Relaxed structures from a DFT study of an O vacancy in amorphous In-Ga-Zn oxide (In:Ga:Zn = 5:1:3)

They can include metastable forms and reference structures, such as a clean host or a free molecule. Learned potentials proposed many of the starting structures, and made any amorphous part.

A periodic cell (Ga8In40O95Zn24, charge +2), relaxed in r2SCAN:
167
Lattice="12.8931 0 0 0 12.8931 0 0 0 12.8931" pbc="T T T"
In 9.687 8.517 0.026
In 1.108 10.544 0.045
In 5.489 10.251 0.099
In 6.512 6.94 0.185
O 3.967 3.984 0.282
O 11.466 1.461 0.372
O 1.524 2.642 0.392
Zn 0.329 4.192 0.673
O 4.726 12.054 0.698
O 8.807 12.582 0.654
O 4.401 6.923 0.769
O 1.953 12.35 0.789
O 6.065 1.947 1.168
O 6.917 4.947 1.214
O 8.3 7.331 1.216
O 9.312 2.745 1.319
Zn 1.264 7.536 1.294
Zn 7.935 1.336 1.383
In 3.355 2.175 1.375
In 9.092 4.899 1.381
O 7.176 10.201 1.392
Zn 3.109 5.248 1.533
O 1.11 5.69 1.661
O 0.594 9.382 1.686
O 10.652 6.202 1.89
O 4.399 9.613 1.938
O 9.997 9.47 1.984
In 8.779 11.26 2.282
In 11.093 1.894 2.407
O 12.198 3.773 2.413
Ga 4.246 7.719 2.43
In 3.604 11.812 2.359
Zn 11.803 9.6 2.615
O 2.603 3.553 2.808
O 3.822 0.93 2.95
O 2.485 7.826 2.925
In 9.477 7.532 3.036
O 4.416 5.752 3.13
O 7.369 0.676 3.245
O 0.104 1.216 3.17
Zn 5.643 1.516 3.187
In 6.453 5.089 3.241
In 12.209 5.82 3.208
In 6.149 9.925 3.185
O 9.985 12.757 3.264
O 8.529 5.198 3.438
Zn 1.683 9.503 3.494
O 5.723 7.935 3.632
In 0.826 3.144 3.712
O 11.653 7.909 3.751
O 2.216 11.293 3.825
O 5.611 3.306 3.998
O 5.156 11.537 4.005
Zn 3.8 4.148 4.11
O 7.894 10.569 4.215
O 12.135 10.798 4.153
Ga 8.715 1.263 4.334
O 10.213 2.353 4.265
In 0.548 12.531 4.402
O 0.938 5.444 4.56
Zn 2.099 6.949 4.639
In 9.389 4.154 5.036
O 8.881 7.676 4.97
O 11.178 5.211 5.104
In 10.426 11.871 5.12
Zn 6.774 12.163 5.215
Ga 5.33 7.173 5.252
O 1.307 8.667 5.274
In 3.66 12.089 5.398
O 7.887 2.731 5.487
O 6.437 5.66 5.456
In 12.069 8.924 5.525
O 2.02 0.39 5.73
O 8.614 0.046 5.778
O 0.736 3.043 5.811
O 3.656 6.762 5.771
O 12.009 0.035 6.023
O 3.699 3.692 5.988
In 8.183 9.354 6.012
O 5.253 0.389 6.06
In 5.975 3.597 6.09
Zn 10.101 6.729 6.169
O 10.148 10.125 6.216
Zn 2.445 2.173 6.399
In 0.038 5.255 6.484
O 6.11 8.273 6.54
O 3.758 10.287 6.493
In 12.109 2.048 6.762
O 9.03 5.204 6.941
Ga 3.511 5.309 6.92
O 11.848 7.171 6.926
O 6.837 10.862 6.902
Zn 8.322 1.61 7.066
In 1.862 9.549 7.115
O 12.705 10.086 7.116
Ga 5.326 9.82 7.322
In 7.296 6.43 7.35
O 10.184 2.218 7.463
O 1.86 5.648 7.568
O 8.699 8.037 7.647
Ga 5.009 1.069 7.74
O 6.299 2.415 7.738
Zn 12.775 12.025 7.713
O 5.161 5.188 7.762
Zn 10.894 10.148 8.001
O 3.283 1.589 8.076
O 12.18 4.055 8.071
O 1.642 11.405 8.439
Zn 7.471 12.004 8.393
O 12.882 1.126 8.488
In 10.043 4.076 8.561
O 8.417 0.771 8.834
Zn 11.495 7.285 8.833
O 2.245 8.485 8.841
O 5.854 0.178 9.095
O 4.993 9.833 9.142
O 11.264 11.764 9.068
In 1.97 0.456 9.204
In 10.54 0.821 9.279
O 6.796 6.837 9.336
O 8.078 4.023 9.406
In 2.042 6.403 9.531
O 10.795 8.982 9.508
In 8.701 8.75 9.609
O 8.092 10.705 9.68
In 6.991 2.194 9.78
In 5.287 5.204 9.84
O 10.336 5.87 9.791
In 0.104 3.358 10.003
O 0.054 6.743 9.998
Zn 5.443 8.161 9.985
O 2.023 4.321 10.125
In 2.382 10.139 10.066
Zn 5.192 11.571 10.068
O 10.876 2.744 10.2
O 3.965 6.777 10.351
O 3.28 12.08 10.389
O 5.137 3.254 10.567
In 8.317 5.7 10.654
Zn 11.517 10.648 10.723
O 1.314 1.664 10.808
O 0.374 9.715 11.065
O 9.829 0.408 11.225
In 3.04 3.049 11.389
O 8.487 7.707 11.378
Ga 0.116 7.91 11.406
Ga 11.172 5.67 11.514
In 8.416 11.751 11.486
O 6.462 5.432 11.614
O 6.342 11.866 11.649
O 7.588 2.246 11.8
O 12.43 4.403 11.818
O 5.67 8.524 11.899
O 10.009 10.424 12.036
In 9.796 2.473 12.06
Zn 3.564 7.875 12.127
O 3.075 9.918 12.081
O 9.598 4.775 12.192
O 11.417 7.399 12.232
Zn 3.303 12.441 12.247
O 3.943 1.39 12.323
O 1.653 7.468 12.292
O 12.494 11.94 12.298
Zn 5.781 0.579 12.688
In 0.545 0.911 12.73
In 6.045 3.593 12.675
Zn 10.717 12.499 12.853

A periodic cell (Ga8In40O95Zn24, charge +2), relaxed in HSE06:
167
Lattice="12.8931 0 0 0 12.8931 0 0 0 12.8931" pbc="T T T"
In 9.668 8.511 0.004
In 5.519 10.242 0.122
In 1.082 10.553 0.057
In 6.489 6.915 0.19
O 3.969 3.968 0.285
O 11.475 1.472 0.375
O 1.505 2.644 0.383
Zn 0.333 4.212 0.676
O 4.7 12.023 0.68
O 8.818 12.558 0.663
O 4.394 6.923 0.781
O 1.93 12.36 0.771
O 6.106 1.937 1.127
O 6.909 4.941 1.213
O 8.287 7.336 1.191
O 9.328 2.758 1.287
Zn 1.265 7.543 1.312
Zn 7.966 1.331 1.377
In 3.314 2.186 1.358
In 9.076 4.9 1.377
O 7.168 10.211 1.429
Zn 3.117 5.247 1.541
O 1.11 5.697 1.681
O 0.584 9.393 1.69
O 10.628 6.186 1.924
O 4.41 9.607 1.935
O 9.99 9.459 1.974
In 8.775 11.248 2.297
In 11.11 1.931 2.392
O 12.211 3.786 2.429
Ga 4.246 7.726 2.437
In 3.609 11.83 2.356
Zn 11.794 9.601 2.626
O 2.592 3.544 2.822
O 3.842 0.945 2.891
O 2.491 7.836 2.936
In 9.471 7.546 3.016
Zn 5.658 1.537 3.142
O 4.437 5.742 3.131
O 7.376 0.686 3.23
O 0.09 1.235 3.195
In 6.45 5.069 3.239
In 12.194 5.817 3.229
In 6.13 9.927 3.203
O 9.975 12.72 3.277
O 8.506 5.176 3.432
Zn 1.68 9.515 3.499
In 0.822 3.154 3.727
O 5.696 7.949 3.652
O 11.658 7.909 3.764
O 2.222 11.309 3.801
O 5.626 3.302 4.011
O 5.137 11.542 3.995
Zn 3.814 4.133 4.105
O 10.172 2.364 4.206
O 7.869 10.556 4.22
O 12.157 10.805 4.155
Ga 8.716 1.245 4.321
In 0.558 12.541 4.393
O 0.914 5.461 4.58
Zn 2.092 6.961 4.649
O 8.896 7.686 4.949
In 9.376 4.148 5.025
O 11.17 5.182 5.109
In 10.452 11.877 5.123
Zn 6.779 12.148 5.237
Ga 5.328 7.154 5.259
O 1.322 8.687 5.29
In 3.667 12.067 5.405
O 7.894 2.731 5.504
O 6.441 5.651 5.477
In 12.09 8.928 5.525
O 2.043 0.381 5.697
O 8.63 0.045 5.77
O 0.738 3.037 5.815
O 3.657 6.721 5.757
O 12.023 0.047 6.011
O 3.707 3.676 5.984
In 8.2 9.352 6.003
O 5.253 0.344 6.087
In 5.982 3.597 6.102
Zn 10.114 6.71 6.131
O 10.158 10.131 6.197
Zn 2.459 2.155 6.394
In 0.038 5.253 6.498
O 6.104 8.26 6.536
O 3.763 10.291 6.519
In 12.142 2.041 6.793
O 9.036 5.211 6.936
Ga 3.506 5.285 6.919
O 11.848 7.167 6.913
O 6.856 10.844 6.901
Zn 8.364 1.609 7.052
In 1.867 9.563 7.133
O 12.716 10.094 7.104
In 7.312 6.442 7.348
Ga 5.344 9.809 7.323
O 10.221 2.222 7.473
O 1.863 5.643 7.575
O 6.276 2.416 7.742
O 8.671 8.064 7.653
Zn 12.774 12.035 7.72
Ga 5.016 1.052 7.752
O 5.136 5.166 7.774
Zn 10.91 10.163 7.984
O 3.285 1.553 8.072
O 12.196 4.056 8.089
Zn 7.474 12.005 8.402
O 0.015 1.103 8.484
O 1.626 11.403 8.462
In 10.06 4.08 8.556
O 8.42 0.793 8.82
Zn 11.504 7.282 8.83
O 2.248 8.505 8.851
O 5.865 0.17 9.106
O 5.058 9.821 9.138
O 11.25 11.78 9.064
In 1.976 0.452 9.214
In 10.525 0.825 9.291
O 6.78 6.798 9.321
O 8.11 4.027 9.395
In 2.046 6.407 9.524
O 10.805 8.988 9.48
In 8.727 8.785 9.601
O 8.122 10.726 9.687
In 7.006 2.218 9.759
In 5.277 5.211 9.839
O 10.343 5.863 9.788
In 0.108 3.381 10.031
O 0.074 6.77 9.993
Zn 5.45 8.151 10.001
O 2.02 4.327 10.148
In 2.327 10.144 10.087
Zn 5.188 11.56 10.072
O 10.891 2.735 10.205
O 3.955 6.775 10.353
O 3.273 12.064 10.383
O 5.137 3.27 10.57
In 8.31 5.706 10.635
Zn 11.499 10.649 10.72
O 1.313 1.67 10.803
O 0.346 9.713 11.09
O 9.809 0.417 11.229
O 8.499 7.711 11.332
In 3.051 3.051 11.385
Ga 0.11 7.905 11.42
Ga 11.147 5.674 11.517
In 8.417 11.751 11.498
O 6.467 5.432 11.611
O 6.349 11.844 11.665
O 7.604 2.287 11.761
O 12.418 4.425 11.821
O 5.664 8.518 11.925
In 9.785 2.49 12.042
O 9.983 10.401 12.018
Zn 3.546 7.885 12.138
O 3.02 9.919 12.078
O 9.58 4.793 12.19
O 11.402 7.398 12.229
Zn 3.288 12.427 12.241
O 3.922 1.388 12.322
O 1.636 7.469 12.311
O 12.481 11.947 12.303
Zn 5.749 0.56 12.692
In 0.538 0.915 12.712
In 6.051 3.587 12.661
Zn 10.713 12.528 12.857

A periodic cell (Ga8In40O95Zn24, charge +2), relaxed in r2SCAN:
167
Lattice="12.8931 0 0 0 12.8931 0 0 0 12.8931" pbc="T T T"
In 9.662 8.555 0.032
Zn 10.705 12.379 0.046
In 5.506 10.26 0.062
O 3.933 3.958 0.203
In 6.547 6.952 0.2
In 1.245 10.254 0.159
O 11.43 1.368 0.477
O 1.457 2.357 0.557
O 8.714 12.585 0.622
Zn 0.368 4.007 0.682
O 4.403 6.908 0.732
O 4.774 12.06 0.691
O 12.316 11.575 0.761
O 2.067 12.101 0.817
In 0.46 0.591 0.935
O 6.018 1.975 1.171
O 6.91 4.969 1.204
O 8.355 7.324 1.243
In 3.431 2.156 1.323
O 9.273 2.75 1.312
Zn 7.889 1.347 1.372
In 9.082 4.926 1.397
Zn 1.124 7.42 1.443
O 7.183 10.142 1.371
Zn 3.133 5.214 1.492
O 1.157 5.561 1.594
O 10.688 6.149 1.895
O 0.585 9.262 1.859
O 4.399 9.576 1.914
O 10.046 9.551 1.964
Zn 11.84 10.28 2.25
In 8.719 11.283 2.265
Ga 4.243 7.665 2.414
In 3.671 11.729 2.366
In 10.955 1.9 2.456
O 12.199 3.681 2.456
O 2.655 3.49 2.804
O 3.809 0.87 2.917
In 9.651 7.647 3.01
O 2.509 7.747 2.956
O 0.144 1.08 3.055
O 4.445 5.697 3.078
O 7.351 0.669 3.238
Zn 5.608 1.481 3.217
In 6.473 5.039 3.246
In 6.163 9.855 3.162
O 9.954 12.751 3.244
In 12.175 5.723 3.268
O 8.528 5.035 3.449
Zn 1.687 9.446 3.516
O 5.724 7.88 3.612
In 0.876 3.082 3.684
O 11.653 7.752 3.824
O 2.243 11.248 3.844
O 5.607 3.27 4.017
O 5.179 11.467 4.009
Zn 3.807 4.152 4.113
O 12.125 10.826 4.119
O 7.888 10.547 4.191
O 10.202 2.289 4.345
Ga 8.653 1.254 4.376
In 0.576 12.474 4.46
O 0.957 5.373 4.556
Zn 2.092 6.902 4.661
O 8.875 7.624 4.908
In 9.379 4.112 5.097
In 10.413 11.874 5.099
O 11.198 5.099 5.156
Ga 5.347 7.142 5.244
Zn 6.775 12.106 5.219
O 1.323 8.629 5.291
In 12.082 8.938 5.416
In 3.679 12.057 5.386
O 7.875 2.687 5.525
O 6.446 5.624 5.472
O 2.046 0.37 5.728
O 8.601 0.014 5.798
O 0.741 2.96 5.771
O 3.676 6.719 5.754
O 11.998 0.041 5.987
O 5.27 0.38 6.018
O 3.709 3.69 5.994
In 8.181 9.303 5.961
In 5.973 3.569 6.099
Zn 10.13 6.718 6.114
O 10.141 10.091 6.132
Zn 2.471 2.159 6.374
In 0.046 5.236 6.493
O 6.116 8.253 6.522
O 3.762 10.274 6.503
In 12.105 2.036 6.778
Ga 3.523 5.298 6.934
O 11.86 7.137 6.926
O 6.855 10.828 6.889
O 9.057 5.2 6.966
O 12.686 10.083 7.048
Zn 8.338 1.572 7.112
In 1.848 9.557 7.104
Ga 5.337 9.8 7.313
In 7.312 6.403 7.355
O 10.182 2.223 7.48
O 1.866 5.666 7.553
O 8.706 8.02 7.605
Ga 5.035 1.039 7.711
O 6.322 2.392 7.744
Zn 12.728 11.985 7.711
O 5.16 5.199 7.798
Zn 10.861 10.066 7.912
O 3.316 1.572 8.034
O 12.235 4.014 8.098
O 1.623 11.411 8.415
Zn 7.495 11.972 8.385
O 12.796 1.009 8.483
In 10.083 4.062 8.594
Zn 11.51 7.22 8.825
O 8.454 0.739 8.896
O 2.212 8.531 8.855
O 11.185 11.687 9.018
O 5.879 0.141 9.052
O 5.007 9.838 9.129
In 1.958 0.479 9.166
In 10.604 0.804 9.301
O 6.827 6.877 9.338
O 8.105 4.022 9.413
O 10.751 8.918 9.447
In 2.054 6.466 9.496
In 8.633 8.691 9.577
O 8.123 10.673 9.665
In 7.017 2.198 9.78
O 10.39 5.841 9.83
In 5.275 5.262 9.871
O 0.092 6.847 10.047
Zn 5.457 8.201 10.016
In 0.161 3.413 10.071
In 2.361 10.199 10.057
Zn 5.167 11.582 10.053
O 10.901 2.737 10.233
O 2.077 4.472 10.189
O 3.962 6.853 10.385
O 3.264 12.112 10.373
O 5.188 3.276 10.536
O 1.458 1.837 10.631
Zn 11.344 10.49 10.581
In 8.349 5.677 10.674
O 0.288 9.902 11.132
O 9.966 0.339 11.268
In 3.117 3.01 11.254
O 8.517 7.686 11.38
Ga 0.061 8.027 11.423
In 8.422 11.793 11.434
O 6.477 5.441 11.612
Ga 11.184 5.682 11.587
O 6.353 11.868 11.603
O 7.605 2.205 11.808
O 12.462 4.428 11.867
O 5.762 8.526 11.908
O 3.188 9.913 12.005
O 10.005 10.445 12.013
In 9.848 2.421 12.09
Zn 3.544 7.884 12.144
O 9.615 4.765 12.217
O 11.396 7.442 12.246
Zn 3.289 12.47 12.24
O 3.996 1.376 12.27
O 1.554 7.858 12.477
Zn 5.812 0.578 12.662
In 6.053 3.601 12.663

A periodic cell (Ga8In40O95Zn24, charge +2), relaxed in HSE06:
167
Lattice="12.8931 0 0 0 12.8931 0 0 0 12.8931" pbc="T T T"
In 9.654 8.547 0.009
In 5.519 10.25 0.084
Zn 10.69 12.391 0.06
O 3.94 3.943 0.199
In 6.532 6.933 0.205
In 1.235 10.251 0.168
O 11.422 1.365 0.492
O 1.415 2.341 0.575
O 8.715 12.56 0.631
Zn 0.37 4.022 0.685
O 4.404 6.915 0.744
O 4.738 12.03 0.666
O 12.304 11.576 0.76
O 2.041 12.099 0.813
In 0.438 0.579 0.962
O 6.059 1.963 1.126
O 6.907 4.964 1.202
O 8.35 7.332 1.215
In 3.38 2.169 1.298
O 9.285 2.765 1.284
Zn 7.918 1.342 1.366
In 9.07 4.93 1.394
O 7.163 10.156 1.409
Zn 3.148 5.216 1.488
Zn 1.132 7.415 1.456
O 1.176 5.554 1.599
O 10.662 6.139 1.936
O 0.586 9.267 1.861
O 4.395 9.577 1.919
O 10.039 9.546 1.953
Zn 11.837 10.285 2.25
In 8.709 11.271 2.281
In 10.953 1.931 2.445
Ga 4.241 7.672 2.422
In 3.663 11.747 2.359
O 12.199 3.692 2.477
O 2.645 3.476 2.822
O 3.822 0.886 2.85
O 2.512 7.746 2.965
In 9.655 7.669 2.997
O 0.135 1.083 3.066
O 4.467 5.689 3.076
O 7.354 0.683 3.224
Zn 5.615 1.499 3.164
In 6.47 5.016 3.242
In 6.135 9.863 3.181
In 12.141 5.714 3.307
O 9.943 12.724 3.251
O 8.506 5.002 3.444
Zn 1.692 9.452 3.515
O 5.694 7.9 3.635
In 0.868 3.086 3.688
O 11.643 7.748 3.845
O 2.248 11.258 3.831
O 5.619 3.263 4.025
O 5.159 11.482 3.997
Zn 3.819 4.141 4.106
O 12.139 10.836 4.121
O 7.86 10.538 4.196
O 10.164 2.299 4.301
Ga 8.644 1.247 4.369
In 0.585 12.48 4.457
O 0.925 5.388 4.577
Zn 2.081 6.909 4.669
O 8.884 7.638 4.89
In 9.362 4.108 5.094
In 10.432 11.888 5.098
O 11.185 5.075 5.173
Zn 6.775 12.094 5.239
Ga 5.345 7.123 5.252
O 1.331 8.646 5.301
In 12.096 8.951 5.408
In 3.683 12.032 5.395
O 7.878 2.684 5.541
O 6.447 5.613 5.49
O 2.066 0.356 5.702
O 3.675 6.676 5.734
O 8.613 0.015 5.789
O 0.745 2.943 5.766
O 12.01 0.053 5.982
O 5.267 0.337 6.047
O 3.72 3.675 5.992
In 8.195 9.305 5.952
In 5.976 3.566 6.105
Zn 10.135 6.708 6.093
O 10.147 10.105 6.114
Zn 2.487 2.14 6.363
In 0.041 5.244 6.508
O 6.107 8.238 6.522
O 3.765 10.273 6.527
In 12.138 2.033 6.808
Ga 3.518 5.277 6.933
O 11.857 7.132 6.921
O 6.871 10.809 6.891
O 9.056 5.207 6.961
O 12.697 10.089 7.034
Zn 8.381 1.57 7.1
In 1.851 9.564 7.115
Ga 5.352 9.789 7.317
In 7.321 6.413 7.353
O 10.218 2.235 7.484
O 1.868 5.666 7.558
O 8.681 8.042 7.606
Ga 5.041 1.026 7.725
O 6.299 2.397 7.749
Zn 12.728 11.991 7.717
O 5.135 5.189 7.813
Zn 10.875 10.083 7.895
O 3.315 1.536 8.028
O 12.254 4.017 8.112
O 1.609 11.41 8.436
Zn 7.497 11.973 8.397
O 12.808 1 8.494
In 10.101 4.065 8.592
Zn 11.522 7.222 8.826
O 8.464 0.762 8.881
O 2.221 8.547 8.858
O 11.181 11.7 9.016
O 5.89 0.135 9.063
O 5.063 9.831 9.129
In 1.963 0.476 9.173
In 10.601 0.808 9.315
O 6.819 6.846 9.328
O 8.135 4.034 9.402
O 10.76 8.927 9.421
In 2.063 6.474 9.489
In 8.659 8.721 9.563
O 8.146 10.688 9.674
In 7.041 2.226 9.757
O 10.401 5.834 9.825
In 5.279 5.277 9.87
O 0.115 6.873 10.04
Zn 5.467 8.198 10.034
In 0.177 3.434 10.086
In 2.32 10.2 10.072
Zn 5.162 11.576 10.06
O 10.911 2.731 10.239
O 2.083 4.494 10.206
O 3.961 6.854 10.388
O 3.251 12.097 10.372
O 5.2 3.295 10.533
O 1.488 1.87 10.601
Zn 11.337 10.487 10.575
In 8.35 5.686 10.661
In 3.146 3.022 11.224
O 0.277 9.894 11.152
O 9.951 0.34 11.271
O 8.538 7.694 11.333
Ga 0.061 8.018 11.438
In 8.421 11.786 11.448
O 6.487 5.443 11.611
Ga 11.169 5.679 11.584
O 6.359 11.85 11.619
O 7.631 2.247 11.768
O 12.457 4.44 11.863
O 5.769 8.524 11.933
O 3.149 9.903 11.998
O 9.99 10.428 12.002
In 9.839 2.429 12.074
O 9.605 4.787 12.217
O 11.388 7.434 12.243
Zn 3.532 7.885 12.15
Zn 3.263 12.472 12.236
O 3.973 1.38 12.266
O 1.542 7.85 12.492
Zn 5.776 0.556 12.667
In 6.067 3.596 12.65

A periodic cell (Ga8In40O95Zn24, charge +2), relaxed in r2SCAN:
167
Lattice="12.8931 0 0 0 12.8931 0 0 0 12.8931" pbc="T T T"
In 9.559 8.509 0.082
In 5.798 10.216 0.149
O 4.028 3.946 0.198
Zn 10.748 12.715 0.156
O 11.577 1.61 0.423
O 1.579 2.632 0.443
In 6.309 6.726 0.464
O 4.721 11.935 0.533
O 8.889 12.59 0.648
Zn 0.304 4.141 0.69
O 4.157 6.838 0.759
O 1.967 12.29 0.889
O 6.05 1.823 1.093
Zn 2.958 5.266 1.123
O 1.155 5.803 1.192
O 8.165 7.267 1.206
O 0.196 9.23 1.158
Zn 7.979 1.376 1.349
O 6.98 4.723 1.3
In 3.444 2.215 1.366
O 9.391 2.762 1.418
In 9.126 4.923 1.446
O 7.253 10.202 1.616
Zn 0.888 7.583 1.733
O 4.569 9.587 1.82
O 10.52 6.364 2.021
O 9.931 9.399 2.02
In 8.871 11.309 2.301
In 3.665 11.759 2.294
Ga 4.188 7.842 2.398
In 11.148 1.906 2.507
O 12.249 3.801 2.453
Zn 11.805 9.474 2.518
O 2.726 3.74 2.756
O 3.851 0.896 2.892
O 2.445 7.795 2.916
O 5.462 6.575 3.034
In 9.093 7.597 3.15
O 7.461 0.81 3.212
Zn 5.675 1.454 3.158
O 0.154 1.234 3.282
In 11.986 5.74 3.339
O 10.061 12.892 3.291
In 6.633 4.889 3.355
O 12.498 7.771 3.435
In 6.227 9.813 3.404
O 8.653 5.262 3.571
In 0.958 3.165 3.714
O 2.335 11.175 3.835
O 5.495 3.285 3.983
O 5.285 11.607 3.982
O 12.001 10.652 4.1
Zn 3.778 4.246 4.216
Zn 2.736 9.339 4.229
O 7.313 8.163 4.327
O 4.594 8.687 4.251
O 8.292 10.792 4.285
In 0.54 12.343 4.303
Ga 8.786 1.258 4.38
O 10.364 2.343 4.512
O 0.915 5.272 4.479
Zn 2.087 6.77 4.549
Ga 5.468 7.166 4.957
O 10.068 8.165 5.007
In 10.281 11.651 5.081
In 9.375 4.152 5.217
O 11.181 5.149 5.226
O 3.811 6.029 5.199
In 12.259 8.677 5.312
Zn 6.781 12.128 5.324
In 3.701 12.098 5.399
O 7.859 2.735 5.452
O 6.497 5.506 5.493
O 1.538 8.429 5.476
O 1.959 0.288 5.674
O 8.562 0.102 5.853
O 0.644 2.977 5.866
In 8.33 9.247 5.892
O 11.923 12.755 5.855
O 3.666 3.45 6.072
In 5.912 3.472 6.13
O 5.247 0.283 6.254
In 11.844 1.878 6.314
Zn 10.167 6.747 6.388
Zn 2.343 2.018 6.477
In 0.131 5.12 6.469
O 3.737 10.302 6.528
O 5.736 7.9 6.713
O 6.839 10.631 6.752
Ga 3.563 5.175 6.862
O 12.06 7.084 6.882
O 12.646 10.04 6.881
O 9.721 10.609 6.856
O 9.025 5.255 7.037
Zn 8.252 1.626 7.129
In 1.836 9.578 7.164
Ga 5.314 9.632 7.246
O 10.153 2.325 7.428
In 7.123 6.367 7.374
O 1.964 5.7 7.504
Zn 12.735 12.002 7.538
O 8.64 7.939 7.559
O 6.333 2.276 7.767
O 5.139 5.061 7.809
Ga 4.961 0.96 7.94
Zn 8.365 11.682 7.876
Zn 11.12 9.997 8.079
O 12.715 1.099 8.248
O 3.188 1.447 8.178
O 12.152 4.497 8.301
O 1.601 11.398 8.329
In 9.997 4.075 8.64
Zn 11.693 6.678 8.719
O 8.518 0.573 8.805
O 2.221 8.504 8.865
O 5.169 9.778 9.114
O 11.333 11.724 9.077
In 1.687 0.462 9.223
In 10.658 0.867 9.202
O 6.767 6.724 9.398
O 10.96 8.611 9.401
O 5.679 0.292 9.485
O 8.058 3.954 9.512
In 2.058 6.467 9.486
In 8.832 8.697 9.532
O 8.084 10.661 9.568
In 7.02 2.07 9.822
Zn 6.106 11.337 9.761
In 5.246 5.188 9.906
O 10.293 5.834 9.895
In 0.087 3.566 10.052
Zn 5.554 8.152 10.062
In 2.173 10.157 10.072
O 10.896 2.767 10.178
O 2.067 4.426 10.175
O 0.118 6.79 10.179
O 3.952 6.805 10.411
O 5.178 3.217 10.566
In 8.252 5.71 10.73
O 1.178 1.845 10.756
Ga 12.166 8.282 10.858
Zn 11.589 11.132 10.892
O 2.106 12.085 10.86
O 0.204 9.82 10.989
O 10.05 0.405 11.213
In 3.077 3.001 11.3
O 8.494 7.749 11.304
In 8.626 11.787 11.382
Ga 11.119 5.695 11.622
O 6.415 5.404 11.724
O 6.587 11.75 11.68
O 7.708 2.158 11.834
O 12.314 4.374 11.894
O 10.017 10.294 11.86
O 5.715 8.425 12.025
O 2.83 9.593 11.997
In 9.908 2.537 12.078
Zn 3.706 7.922 12.108
O 11.262 7.44 12.224
Zn 3.306 12.426 12.224
O 3.938 1.35 12.271
O 9.557 4.777 12.264
O 12.434 12.022 12.465
Zn 5.802 0.478 12.572
In 6.116 3.49 12.648
In 0.636 0.919 12.704
In 1.092 10.569 12.89
